Relaxed structures from a DFT study of an adatom of Cl on free-standing monolayer 2H-MoTe2

They can include metastable forms and reference structures, such as a clean host or a free molecule. Learned potentials proposed many of the starting structures, and made any amorphous part.

A slab (ClMo36Te72, charge +2, net moment 1 μB), relaxed in r2SCAN+rVV10:
109
Lattice="21.2375 0 0 -10.6187 18.3922 0 0 0 20" pbc="T T F"
Te 10.623 2.043 7.217
Te 14.155 2.047 7.22
Te 17.7 2.044 7.25
Te -0.019 2.072 7.186
Te 3.556 2.073 7.185
Te -1.779 5.122 7.217
Te 5.317 5.12 7.212
Te 8.852 5.111 7.217
Te 12.392 5.109 7.225
Te 15.925 5.109 7.218
Te -3.536 8.175 7.229
Te 0.001 8.174 7.219
Te 3.539 8.176 7.221
Te 7.081 8.174 7.229
Te 10.621 8.168 7.22
Te 14.159 8.17 7.217
Te -5.302 11.224 7.216
Te -1.768 11.239 7.219
Te 1.773 11.24 7.23
Te 5.31 11.238 7.222
Te 8.842 11.227 7.213
Te 12.391 11.239 7.25
Te -7.062 14.274 7.184
Te 0.002 14.302 7.22
Te 3.54 14.305 7.221
Te 10.602 14.272 7.189
Te -5.275 17.368 7.184
Te -1.755 17.371 7.212
Te 1.772 17.37 7.229
Te 5.295 17.37 7.215
Te 8.813 17.372 7.189
Te 7.08 2.043 7.254
Te 1.772 5.097 7.256
Te -3.548 14.311 7.256
Te 7.092 14.311 7.253
Te -8.848 17.37 7.362
Mo 10.615 0.003 9.022
Mo 14.163 0.006 9.022
Mo 3.708 0.096 9.022
Mo 21.076 0.095 9.023
Mo 1.768 3.001 9.024
Mo -1.74 3.092 9.025
Mo 5.278 3.092 9.024
Mo 8.872 3.077 9.021
Mo 12.384 3.063 9.021
Mo 15.915 3.074 9.022
Mo -0.022 6.137 9.023
Mo 3.569 6.137 9.023
Mo 7.08 6.124 9.021
Mo 10.617 6.127 9.021
Mo 14.165 6.135 9.021
Mo 17.69 6.127 9.022
Mo -1.759 9.202 9.022
Mo 1.767 9.189 9.023
Mo 5.305 9.195 9.022
Mo 8.857 9.197 9.022
Mo 12.391 9.177 9.022
Mo 15.923 9.19 9.022
Mo -3.545 12.236 9.023
Mo 7.086 12.24 9.023
Mo -7.04 12.276 9.024
Mo -0.006 12.261 9.022
Mo 3.548 12.266 9.023
Mo 10.583 12.266 9.024
Mo 12.391 15.138 9.022
Mo -1.748 15.347 9.023
Mo 1.767 15.321 9.022
Mo 5.296 15.341 9.024
Mo -5.366 15.357 9.023
Mo 8.903 15.358 9.024
Mo -3.533 18.349 9.023
Mo 7.066 18.358 9.025
Te -8.846 17.37 10.44
Te 7.084 2.045 10.792
Te 10.624 2.044 10.825
Te 14.154 2.047 10.823
Te 17.696 2.047 10.799
Te -1.78 5.125 10.83
Te 1.772 5.098 10.791
Te 5.319 5.123 10.834
Te 8.853 5.112 10.825
Te 12.392 5.109 10.816
Te 15.924 5.11 10.825
Te -3.536 8.175 10.815
Te 0.001 8.175 10.826
Te 3.539 8.177 10.824
Te 7.082 8.174 10.814
Te 10.62 8.167 10.822
Te 14.159 8.17 10.826
Te -5.3 11.221 10.83
Te -1.768 11.239 10.826
Te 1.772 11.24 10.815
Te 5.31 11.237 10.824
Te 8.841 11.224 10.833
Te 12.392 11.235 10.797
Te -3.547 14.311 10.79
Te 0.002 14.301 10.825
Te 3.539 14.305 10.824
Te 7.091 14.31 10.795
Te -1.752 17.371 10.833
Te 1.771 17.37 10.815
Te 5.292 17.369 10.832
Te -0.021 2.08 10.86
Te 3.559 2.08 10.859
Te -7.058 14.269 10.86
Te 10.598 14.266 10.856
Te -5.268 17.367 10.86
Te 8.805 17.371 10.856
Cl -8.839 17.371 12.816

A slab (ClMo36Te72, charge +1), relaxed in r2SCAN+rVV10:
109
Lattice="21.2375 0 0 -10.6187 18.3922 0 0 0 20" pbc="T T F"
Te 7.078 2.046 7.25
Te 14.158 2.049 7.224
Te -0.017 2.071 7.19
Te 3.558 2.074 7.188
Te 10.623 2.05 7.219
Te -1.78 5.118 7.222
Te 5.313 5.123 7.213
Te 8.85 5.11 7.217
Te 12.388 5.109 7.233
Te 15.923 5.107 7.225
Te -3.542 8.168 7.233
Te -0.004 8.171 7.221
Te 3.533 8.173 7.217
Te 7.075 8.174 7.226
Te 10.616 8.169 7.214
Te 14.155 8.167 7.218
Te -5.301 11.22 7.208
Te -1.77 11.237 7.216
Te 1.767 11.239 7.228
Te 5.304 11.241 7.213
Te 8.837 11.227 7.205
Te 12.386 11.237 7.244
Te -7.059 14.27 7.178
Te -3.549 14.311 7.247
Te 0.001 14.306 7.215
Te 3.54 14.308 7.215
Te 7.091 14.316 7.249
Te 10.603 14.276 7.179
Te -5.268 17.373 7.182
Te -1.749 17.374 7.211
Te 1.774 17.376 7.231
Te 5.298 17.375 7.216
Te 8.819 17.373 7.188
Te 17.7 2.044 7.259
Te 1.765 5.093 7.257
Te -8.843 17.37 7.362
Mo 10.617 0.011 9.019
Mo 14.166 0.01 9.023
Mo 3.71 0.092 9.021
Mo 21.083 0.091 9.025
Mo 1.77 2.998 9.025
Mo -1.737 3.09 9.03
Mo 5.281 3.095 9.022
Mo 8.864 3.076 9.02
Mo 12.388 3.059 9.024
Mo 15.913 3.074 9.029
Mo -0.025 6.136 9.026
Mo 3.558 6.137 9.021
Mo 7.08 6.124 9.017
Mo 10.609 6.136 9.019
Mo 14.163 6.134 9.024
Mo 17.692 6.119 9.027
Mo -1.765 9.2 9.02
Mo 1.766 9.186 9.018
Mo 5.297 9.202 9.014
Mo 8.855 9.198 9.013
Mo 12.385 9.175 9.016
Mo 15.916 9.194 9.019
Mo -3.547 12.238 9.015
Mo 7.082 12.241 9.013
Mo -7.04 12.268 9.013
Mo -0.011 12.268 9.015
Mo 3.546 12.269 9.014
Mo 10.576 12.272 9.013
Mo 12.392 15.135 9.015
Mo -1.752 15.344 9.016
Mo 1.77 15.32 9.017
Mo 5.293 15.345 9.018
Mo -5.363 15.358 9.015
Mo 8.907 15.358 9.018
Mo -3.525 18.355 9.019
Mo 7.074 18.351 9.026
Te -8.838 17.364 10.433
Te 7.082 2.046 10.792
Te 10.62 2.048 10.823
Te 14.154 2.046 10.827
Te 17.697 2.043 10.799
Te -1.78 5.123 10.835
Te 1.768 5.095 10.793
Te 5.316 5.128 10.828
Te 8.849 5.113 10.82
Te 12.384 5.112 10.812
Te 15.921 5.111 10.829
Te -3.543 8.174 10.811
Te -0.002 8.177 10.822
Te 3.536 8.178 10.818
Te 7.076 8.177 10.803
Te 10.614 8.173 10.817
Te 14.153 8.172 10.821
Te -5.301 11.222 10.823
Te -1.77 11.241 10.817
Te 1.768 11.242 10.803
Te 5.305 11.242 10.814
Te 8.836 11.225 10.82
Te 12.386 11.237 10.783
Te -7.053 14.261 10.847
Te -3.549 14.31 10.783
Te 0.001 14.305 10.816
Te 3.539 14.305 10.817
Te 7.09 14.311 10.784
Te 10.6 14.265 10.849
Te -1.748 17.37 10.825
Te 1.771 17.372 10.808
Te 5.293 17.369 10.83
Te -0.017 2.076 10.862
Te 3.564 2.079 10.856
Te -5.259 17.366 10.852
Te 8.813 17.366 10.856
Cl -8.818 17.357 12.822

A slab (ClMo36Te72, charge +1, net moment 2 μB), relaxed in r2SCAN+rVV10:
109
Lattice="21.2375 0 0 -10.6187 18.3922 0 0 0 20" pbc="T T F"
Te 1.775 5.147 7.237
Te -7.055 14.286 7.228
Te 10.597 14.285 7.229
Te 8.765 17.349 7.172
Te -5.226 17.354 7.178
Te 7.104 2.032 7.275
Te 10.633 2.046 7.26
Te 14.152 2.045 7.26
Te 17.682 2.029 7.275
Te 0.004 2.075 7.282
Te 3.551 2.081 7.271
Te -1.775 5.108 7.271
Te 5.324 5.111 7.271
Te 8.859 5.109 7.265
Te 12.393 5.113 7.265
Te 15.928 5.108 7.266
Te -3.54 8.174 7.265
Te -0.001 8.172 7.27
Te 3.547 8.173 7.269
Te 7.087 8.175 7.265
Te 10.625 8.173 7.259
Te 14.16 8.172 7.259
Te -5.299 11.225 7.253
Te -1.764 11.234 7.261
Te 1.772 11.236 7.269
Te 5.309 11.234 7.26
Te 8.844 11.225 7.252
Te 12.392 11.249 7.295
Te -3.544 14.304 7.301
Te 0.006 14.296 7.26
Te 3.538 14.296 7.259
Te 7.087 14.301 7.301
Te -1.738 17.367 7.262
Te 1.772 17.361 7.267
Te 5.282 17.366 7.263
Te -8.848 17.411 7.432
Mo 3.834 0.029 9.065
Mo 10.633 0.006 9.061
Mo 14.148 0.006 9.062
Mo 20.936 0.011 9.065
Mo 5.337 3.066 9.065
Mo 8.87 3.062 9.062
Mo 12.393 3.068 9.06
Mo 15.916 3.06 9.062
Mo 19.446 3.065 9.065
Mo 1.786 3.154 9.064
Mo -3.542 6.135 9.062
Mo 0.014 6.12 9.064
Mo 3.533 6.124 9.063
Mo 7.091 6.136 9.062
Mo 10.623 6.134 9.06
Mo 14.162 6.134 9.06
Mo -1.77 9.196 9.062
Mo 1.773 9.192 9.062
Mo 5.316 9.196 9.061
Mo 8.861 9.196 9.061
Mo 12.392 9.181 9.06
Mo 15.924 9.196 9.061
Mo -3.541 12.228 9.062
Mo 7.086 12.226 9.062
Mo -7.03 12.28 9.061
Mo -0.002 12.26 9.062
Mo 3.546 12.26 9.062
Mo 10.575 12.28 9.061
Mo 12.39 15.143 9.054
Mo -1.742 15.334 9.063
Mo 1.772 15.312 9.062
Mo 5.286 15.332 9.063
Mo -5.354 15.378 9.063
Mo 8.895 15.377 9.063
Mo -3.524 18.355 9.064
Mo 7.071 18.352 9.064
Te -8.848 17.415 10.43
Te 0 2.083 10.849
Te 12.392 11.246 10.827
Te -3.544 14.303 10.825
Te 7.087 14.3 10.825
Te 7.108 2.033 10.852
Te 10.634 2.046 10.862
Te 14.151 2.046 10.863
Te 17.678 2.03 10.853
Te 3.555 2.088 10.86
Te -1.777 5.112 10.857
Te 1.775 5.148 10.892
Te 5.326 5.115 10.856
Te 8.86 5.11 10.857
Te 12.393 5.113 10.855
Te 15.926 5.109 10.857
Te -3.541 8.175 10.858
Te -0.001 8.173 10.855
Te 3.547 8.175 10.856
Te 7.088 8.176 10.857
Te 10.625 8.172 10.861
Te 14.16 8.172 10.861
Te -5.299 11.224 10.871
Te -1.764 11.234 10.863
Te 1.772 11.237 10.855
Te 5.309 11.234 10.863
Te 8.844 11.224 10.871
Te -7.056 14.284 10.888
Te 0.006 14.296 10.865
Te 3.537 14.295 10.865
Te 10.6 14.283 10.888
Te -5.219 17.352 10.948
Te -1.735 17.366 10.863
Te 1.772 17.362 10.857
Te 5.279 17.365 10.863
Te 8.759 17.346 10.955
Cl -8.846 17.385 12.828

A slab (ClMo36Te72, net moment 1 μB), relaxed in r2SCAN+rVV10:
109
Lattice="21.2375 0 0 -10.6187 18.3922 0 0 0 20" pbc="T T F"
Te -0.002 2.042 7.019
Te 7.081 2.044 7.016
Te 10.623 2.044 7.006
Te 14.162 2.044 7.009
Te 17.704 2.045 7.021
Te 3.546 2.056 7.003
Te -1.769 5.108 7.018
Te 1.768 5.102 7.027
Te 5.312 5.115 7.007
Te 8.852 5.111 7.006
Te 12.393 5.111 7.012
Te 15.931 5.11 7.012
Te -3.538 8.174 7.021
Te -0.001 8.172 7.017
Te 3.537 8.173 7.013
Te 7.079 8.176 7.011
Te 10.622 8.176 7.009
Te 14.162 8.175 7.012
Te -5.309 11.24 7.018
Te -1.772 11.239 7.017
Te 1.768 11.238 7.017
Te 5.308 11.24 7.011
Te 8.845 11.238 7.006
Te 12.393 11.243 7.021
Te -7.081 14.303 7.019
Te -3.546 14.306 7.027
Te -0.001 14.303 7.013
Te 3.539 14.303 7.011
Te 7.084 14.307 7.022
Te 10.615 14.302 7.011
Te -5.295 17.369 7.003
Te -1.763 17.369 7.008
Te 1.772 17.368 7.011
Te 5.306 17.367 7.006
Te 8.845 17.368 7.011
Te -8.849 17.37 7.066
Mo 3.595 0.031 8.802
Mo 10.62 0.002 8.803
Mo 14.161 0.001 8.803
Mo 21.195 0.013 8.828
Mo 1.772 3.048 8.818
Mo -1.76 3.069 8.817
Mo 5.308 3.078 8.806
Mo 8.857 3.069 8.802
Mo 12.391 3.064 8.803
Mo 15.927 3.069 8.807
Mo -3.539 6.127 8.812
Mo -0.005 6.132 8.814
Mo 3.547 6.132 8.809
Mo 7.082 6.13 8.803
Mo 10.619 6.133 8.803
Mo 14.163 6.133 8.807
Mo -5.311 9.197 8.812
Mo -1.767 9.197 8.813
Mo 1.769 9.192 8.81
Mo 5.307 9.197 8.806
Mo 8.852 9.197 8.803
Mo 12.391 9.192 8.807
Mo -7.07 12.267 8.817
Mo -3.541 12.256 8.814
Mo -0.003 12.262 8.81
Mo 3.541 12.261 8.808
Mo 7.079 12.254 8.807
Mo 10.607 12.259 8.805
Mo -5.323 15.337 8.818
Mo -1.765 15.332 8.809
Mo 1.77 15.323 8.806
Mo 5.304 15.329 8.807
Mo 8.859 15.332 8.815
Mo 12.379 15.282 8.828
Mo -3.529 18.384 8.805
Mo 7.072 18.382 8.805
Te -8.86 17.363 10.523
Te 7.086 2.047 10.592
Te 10.623 2.045 10.599
Te 14.159 2.043 10.6
Te 17.695 2.04 10.599
Te -0.002 2.053 10.627
Te 3.556 2.061 10.615
Te -1.771 5.111 10.612
Te 1.773 5.107 10.601
Te 5.317 5.116 10.605
Te 8.853 5.11 10.599
Te 12.389 5.109 10.597
Te 15.927 5.108 10.605
Te -3.54 8.174 10.605
Te 0.001 8.175 10.609
Te 3.541 8.174 10.604
Te 7.081 8.175 10.597
Te 10.619 8.174 10.6
Te 14.157 8.173 10.605
Te -5.307 11.236 10.612
Te -1.768 11.24 10.609
Te 1.77 11.239 10.602
Te 5.309 11.239 10.603
Te 8.845 11.234 10.604
Te 12.384 11.238 10.599
Te -7.072 14.298 10.627
Te -3.539 14.308 10.601
Te 0.001 14.306 10.604
Te 3.539 14.304 10.603
Te 7.078 14.303 10.599
Te 10.604 14.279 10.623
Te -5.286 17.375 10.615
Te -1.759 17.373 10.605
Te 1.772 17.371 10.597
Te 5.303 17.369 10.604
Te 8.819 17.37 10.623
Cl -9.686 16.878 12.997

A slab (ClMo36Te72, net moment 1 μB), relaxed in r2SCAN+rVV10:
109
Lattice="21.2375 0 0 -10.6187 18.3922 0 0 0 20" pbc="T T F"
Te -0.009 2.038 7.044
Te 3.545 2.036 7.014
Te 7.083 2.039 7.021
Te 10.617 2.039 7.022
Te 14.155 2.036 7.015
Te 17.709 2.039 7.047
Te -1.769 5.096 7.037
Te 1.766 5.117 7.014
Te 5.307 5.107 7.023
Te 8.85 5.107 7.018
Te 12.393 5.107 7.024
Te 15.933 5.117 7.015
Te -3.535 8.169 7.039
Te -0.003 8.169 7.038
Te 3.538 8.18 7.021
Te 7.079 8.176 7.019
Te 10.621 8.176 7.019
Te 14.162 8.18 7.022
Te -5.306 11.241 7.034
Te -1.769 11.242 7.035
Te 1.768 11.241 7.033
Te 5.305 11.24 7.022
Te 8.85 11.244 7.024
Te 12.395 11.24 7.022
Te -7.081 14.312 7.039
Te -3.538 14.305 7.035
Te -0.001 14.305 7.035
Te 3.543 14.312 7.038
Te 7.072 14.306 7.015
Te 10.628 14.305 7.015
Te -8.86 17.377 7.037
Te -5.315 17.37 7.039
Te -1.769 17.368 7.034
Te 1.777 17.37 7.038
Te 5.322 17.377 7.037
Te 8.85 17.382 7.046
Mo 3.526 0.004 8.83
Mo 7.079 0.003 8.825
Mo 10.62 0.003 8.825
Mo 14.173 0.003 8.83
Mo 1.785 3.074 8.797
Mo 5.312 3.056 8.813
Mo 8.85 3.066 8.817
Mo 12.388 3.057 8.814
Mo 15.914 3.075 8.799
Mo -0.004 6.117 8.83
Mo 3.533 6.137 8.813
Mo 7.081 6.132 8.812
Mo 10.619 6.132 8.812
Mo 14.167 6.137 8.814
Mo 17.703 6.117 8.83
Mo -1.769 9.201 8.831
Mo 1.773 9.194 8.825
Mo 5.31 9.196 8.817
Mo 8.85 9.195 8.812
Mo 12.389 9.196 8.817
Mo 15.927 9.194 8.825
Mo -3.538 12.262 8.831
Mo 0 12.262 8.831
Mo 3.543 12.261 8.825
Mo 7.071 12.265 8.814
Mo 10.629 12.265 8.814
Mo 14.156 12.261 8.825
Mo -5.305 15.325 8.831
Mo -1.769 15.326 8.831
Mo 1.767 15.325 8.83
Mo 5.32 15.338 8.83
Mo 8.85 15.31 8.799
Mo 12.379 15.338 8.83
Mo 0 0.003 8.852
Mo 17.7 0.001 8.851
Mo -1.767 3.064 8.852
Te 7.08 2.048 10.616
Te 10.62 2.048 10.616
Te 0.016 2.053 10.643
Te 3.535 2.053 10.614
Te 14.164 2.052 10.615
Te 17.684 2.053 10.641
Te -1.769 5.107 10.644
Te 1.775 5.1 10.614
Te 5.308 5.108 10.602
Te 8.85 5.112 10.609
Te 12.391 5.108 10.603
Te 15.924 5.101 10.616
Te -3.54 8.169 10.62
Te 0.003 8.169 10.619
Te 3.544 8.172 10.616
Te 7.082 8.173 10.609
Te 10.618 8.173 10.61
Te 14.156 8.172 10.616
Te -5.312 11.238 10.621
Te -1.769 11.241 10.628
Te 1.774 11.238 10.621
Te 5.314 11.238 10.616
Te 8.85 11.242 10.603
Te 12.386 11.238 10.617
Te -7.084 14.307 10.62
Te -3.538 14.305 10.629
Te 0 14.305 10.628
Te 3.546 14.306 10.62
Te 7.09 14.306 10.615
Te 10.61 14.306 10.616
Te -8.85 17.372 10.645
Te -5.313 17.376 10.62
Te -1.769 17.375 10.621
Te 1.775 17.375 10.62
Te 5.312 17.372 10.644
Te 8.85 17.353 10.641
Cl 19.47 1.022 12.986

A slab (ClMo36Te72, net moment 1 μB), relaxed in r2SCAN+rVV10:
109
Lattice="21.2375 0 0 -10.6187 18.3922 0 0 0 20" pbc="T T F"
Te 3.535 2.046 7.019
Te 7.067 2.049 7.021
Te 10.608 2.049 7.009
Te 14.148 2.048 7.008
Te 17.689 2.048 7.017
Te -0.013 2.06 7.004
Te -1.779 5.119 7.008
Te 1.764 5.106 7.027
Te 5.302 5.113 7.017
Te 8.839 5.115 7.013
Te 12.378 5.115 7.013
Te 15.918 5.115 7.008
Te -3.547 8.18 7.013
Te -0.005 8.178 7.013
Te 3.534 8.177 7.017
Te 7.071 8.179 7.021
Te 10.609 8.18 7.014
Te 14.148 8.18 7.01
Te -5.313 11.241 7.008
Te -1.776 11.244 7.012
Te 1.765 11.242 7.018
Te 5.304 11.244 7.018
Te 8.842 11.245 7.02
Te 12.377 11.247 7.024
Te -7.083 14.305 7.012
Te -3.551 14.311 7.023
Te -0.007 14.307 7.012
Te 3.534 14.307 7.014
Te 7.079 14.31 7.029
Te 10.614 14.307 7.021
Te -5.312 17.372 7.012
Te -1.774 17.372 7.007
Te 1.762 17.372 7.013
Te 5.296 17.372 7.009
Te 8.828 17.372 7.004
Te -8.856 17.374 7.066
Mo 3.575 0.016 8.829
Mo 10.609 0.005 8.804
Mo 14.15 0.006 8.805
Mo 21.176 0.035 8.803
Mo -1.775 3.082 8.806
Mo 1.76 3.053 8.818
Mo 5.294 3.074 8.817
Mo 8.844 3.072 8.807
Mo 12.379 3.067 8.804
Mo 15.913 3.073 8.803
Mo -0.015 6.136 8.809
Mo 3.538 6.136 8.814
Mo 7.072 6.132 8.812
Mo 10.607 6.137 8.808
Mo 14.151 6.137 8.804
Mo 17.688 6.134 8.804
Mo -1.774 9.201 8.807
Mo 1.763 9.196 8.811
Mo 5.299 9.201 8.814
Mo 8.844 9.201 8.813
Mo 12.379 9.196 8.809
Mo 15.918 9.201 8.805
Mo -7.074 12.263 8.807
Mo -3.547 12.258 8.808
Mo -0.009 12.266 8.808
Mo 3.536 12.266 8.811
Mo 7.073 12.26 8.816
Mo 10.603 12.271 8.82
Mo -5.327 15.336 8.816
Mo -1.771 15.334 8.808
Mo 1.763 15.327 8.807
Mo 5.297 15.336 8.811
Mo 8.855 15.341 8.82
Mo 12.391 15.287 8.829
Mo -3.539 18.387 8.805
Mo 7.062 18.387 8.807
Te -8.846 17.369 10.523
Te 7.075 2.045 10.6
Te 10.612 2.047 10.601
Te 14.148 2.049 10.6
Te -0.023 2.065 10.616
Te 3.536 2.057 10.627
Te 17.685 2.051 10.594
Te -1.784 5.12 10.605
Te 1.76 5.111 10.601
Te 5.304 5.116 10.612
Te 8.843 5.112 10.605
Te 12.381 5.112 10.598
Te 15.917 5.114 10.6
Te -3.548 8.178 10.598
Te -0.009 8.178 10.605
Te 3.531 8.178 10.609
Te 7.072 8.177 10.605
Te 10.612 8.176 10.607
Te 14.151 8.177 10.601
Te -5.312 11.237 10.606
Te -1.776 11.242 10.604
Te 1.762 11.243 10.603
Te 5.3 11.244 10.61
Te 8.84 11.24 10.614
Te 12.386 11.242 10.602
Te -7.071 14.284 10.624
Te -3.545 14.308 10.6
Te -0.006 14.308 10.604
Te 3.531 14.31 10.605
Te 7.072 14.312 10.603
Te 10.605 14.302 10.629
Te -5.288 17.373 10.622
Te -1.77 17.373 10.605
Te 1.761 17.375 10.598
Te 5.293 17.377 10.606
Te 8.82 17.379 10.617
Cl -8.007 16.911 12.996

A slab (ClMo36Te72, charge +1), relaxed in HSE06:
109
Lattice="21.0747 0 0 -10.5374 18.2512 0 0 0 20" pbc="T T F"
Te 10.543 2.029 7.212
Te 14.05 2.029 7.212
Te -0.016 2.052 7.192
Te 3.534 2.052 7.192
Te -1.761 5.083 7.21
Te 5.279 5.083 7.21
Te 8.787 5.07 7.213
Te 12.296 5.069 7.234
Te 15.805 5.07 7.212
Te -3.509 8.111 7.238
Te 0.003 8.111 7.216
Te 3.515 8.111 7.216
Te 7.027 8.111 7.239
Te 10.541 8.107 7.213
Te 14.052 8.107 7.213
Te -5.258 11.139 7.211
Te 8.776 11.139 7.211
Te -1.753 11.153 7.216
Te 1.759 11.153 7.24
Te 5.271 11.153 7.216
Te -7.009 14.165 7.192
Te 0.003 14.194 7.216
Te 3.515 14.194 7.216
Te 10.527 14.165 7.192
Te -5.235 17.24 7.192
Te -1.738 17.236 7.211
Te 1.759 17.236 7.238
Te 5.256 17.236 7.21
Te 8.753 17.24 7.192
Te 7.026 2.026 7.263
Te 17.567 2.026 7.262
Te 1.759 5.052 7.268
Te 12.296 11.154 7.263
Te -3.524 14.203 7.269
Te 7.042 14.203 7.269
Te -8.778 17.236 7.383
Mo 10.528 0.011 9.012
Mo 14.065 0.011 9.012
Mo 3.683 0.096 9.027
Mo 20.91 0.096 9.028
Mo 1.759 2.963 9.021
Mo 12.296 3.025 9.01
Mo -1.717 3.077 9.018
Mo 5.235 3.078 9.018
Mo 8.809 3.055 9.012
Mo 15.784 3.055 9.012
Mo -0.029 6.095 9.015
Mo 3.547 6.095 9.015
Mo 7.032 6.066 9.012
Mo 10.527 6.09 9.01
Mo 14.066 6.09 9.01
Mo 17.561 6.066 9.012
Mo -1.737 9.134 9.013
Mo 1.759 9.106 9.013
Mo 5.255 9.134 9.013
Mo 8.801 9.129 9.012
Mo 12.296 9.095 9.012
Mo 15.792 9.129 9.012
Mo -3.515 12.133 9.015
Mo 7.033 12.133 9.015
Mo -6.972 12.18 9.018
Mo -0.014 12.176 9.013
Mo 3.532 12.176 9.013
Mo 10.49 12.18 9.018
Mo 12.296 15.014 9.027
Mo -5.333 15.247 9.021
Mo -1.727 15.23 9.015
Mo 1.759 15.19 9.013
Mo 5.245 15.23 9.015
Mo 8.851 15.247 9.021
Mo -3.497 18.2 9.018
Mo 7.015 18.2 9.018
Te -8.778 17.236 10.44
Te 7.034 2.03 10.77
Te 10.545 2.031 10.809
Te 14.048 2.031 10.809
Te 17.559 2.03 10.77
Te -1.764 5.089 10.819
Te 1.759 5.059 10.767
Te 5.282 5.089 10.82
Te 8.789 5.071 10.809
Te 12.296 5.069 10.784
Te 15.803 5.071 10.809
Te -3.51 8.11 10.785
Te 0.003 8.113 10.811
Te 3.515 8.113 10.811
Te 7.028 8.11 10.785
Te 10.541 8.105 10.809
Te 14.052 8.105 10.809
Te -5.254 11.133 10.82
Te 8.772 11.133 10.82
Te 12.296 11.145 10.77
Te -1.751 11.152 10.811
Te 1.759 11.153 10.786
Te 5.269 11.151 10.811
Te -3.518 14.199 10.767
Te 0.005 14.193 10.811
Te 3.513 14.193 10.811
Te 7.036 14.199 10.767
Te -1.73 17.236 10.82
Te 1.759 17.237 10.785
Te 5.249 17.236 10.82
Te -0.022 2.07 10.85
Te 3.54 2.07 10.851
Te -6.997 14.151 10.851
Te 10.515 14.151 10.851
Te -5.216 17.236 10.851
Te 8.734 17.236 10.851
Cl -8.778 17.237 12.808

A slab (ClMo36Te72, net moment 1 μB), relaxed in HSE06:
109
Lattice="21.0747 0 0 -10.5374 18.2512 0 0 0 20" pbc="T T F"
Te -0.004 2.023 7.021
Te 3.516 2.037 7.004
Te 7.024 2.027 7.014
Te 10.539 2.028 7.003
Te 14.052 2.028 7.005
Te 17.567 2.027 7.021
Te -1.757 5.068 7.014
Te 1.753 5.061 7.025
Te 5.269 5.074 7.005
Te 8.782 5.071 7.003
Te 12.296 5.071 7.008
Te 15.808 5.07 7.008
Te -3.513 8.111 7.016
Te -0.002 8.108 7.012
Te 3.509 8.11 7.009
Te 7.023 8.113 7.008
Te 10.539 8.113 7.005
Te 14.051 8.112 7.008
Te -5.27 11.153 7.014
Te -1.76 11.152 7.012
Te 1.753 11.151 7.013
Te 5.266 11.153 7.007
Te 8.776 11.152 7.004
Te 12.295 11.157 7.02
Te -7.03 14.194 7.02
Te -3.521 14.197 7.025
Te -0.003 14.193 7.008
Te 3.511 14.193 7.007
Te 7.029 14.197 7.021
Te 10.534 14.193 7.013
Te -5.258 17.236 7.004
Te -1.752 17.235 7.004
Te 1.757 17.235 7.008
Te 5.265 17.234 7.005
Te 8.778 17.235 7.014
Te -8.783 17.236 7.073
Mo 3.565 0.03 8.8
Mo 10.537 0.002 8.793
Mo 14.051 0 8.793
Mo 21.031 0.012 8.827
Mo -1.748 3.046 8.808
Mo 1.757 3.025 8.811
Mo 8.788 3.045 8.792
Mo 12.294 3.039 8.792
Mo 15.802 3.045 8.797
Mo 5.265 3.054 8.797
Mo -0.007 6.085 8.803
Mo 3.519 6.084 8.799
Mo 7.026 6.082 8.793
Mo 10.536 6.086 8.791
Mo 14.053 6.085 8.795
Mo 17.561 6.08 8.8
Mo -1.754 9.126 8.801
Mo 1.754 9.121 8.798
Mo 5.264 9.126 8.795
Mo 8.783 9.126 8.793
Mo 12.294 9.12 8.796
Mo 15.802 9.126 8.8
Mo -7.016 12.171 8.808
Mo -3.515 12.16 8.803
Mo -0.005 12.168 8.798
Mo 3.513 12.167 8.796
Mo 7.023 12.159 8.797
Mo 10.523 12.165 8.798
Mo -5.283 15.219 8.81
Mo -1.752 15.214 8.798
Mo 1.755 15.205 8.795
Mo 5.261 15.212 8.798
Mo 8.79 15.213 8.809
Mo 12.282 15.165 8.826
Mo -3.503 18.242 8.797
Mo 7.016 18.239 8.798
Te -8.793 17.229 10.523
Te -0.005 2.041 10.613
Te 3.528 2.047 10.601
Te 7.031 2.031 10.575
Te 10.54 2.029 10.581
Te 14.048 2.027 10.582
Te 17.556 2.025 10.583
Te -1.76 5.074 10.594
Te 1.758 5.07 10.584
Te 5.275 5.077 10.587
Te 8.784 5.071 10.58
Te 12.293 5.069 10.577
Te 15.803 5.069 10.587
Te -3.514 8.111 10.585
Te 0 8.112 10.59
Te 3.512 8.112 10.586
Te 7.025 8.111 10.578
Te 10.536 8.11 10.582
Te 14.048 8.109 10.586
Te -5.267 11.148 10.594
Te 8.775 11.146 10.588
Te 12.288 11.15 10.582
Te -1.756 11.153 10.59
Te 1.755 11.152 10.582
Te 5.265 11.151 10.585
Te -7.016 14.184 10.612
Te -3.512 14.196 10.584
Te 0 14.195 10.586
Te 3.509 14.193 10.585
Te 7.02 14.192 10.583
Te 10.519 14.166 10.61
Te -5.244 17.241 10.601
Te -1.747 17.239 10.587
Te 1.756 17.237 10.578
Te 5.259 17.235 10.588
Te 8.747 17.234 10.61
Cl -9.592 16.775 12.997
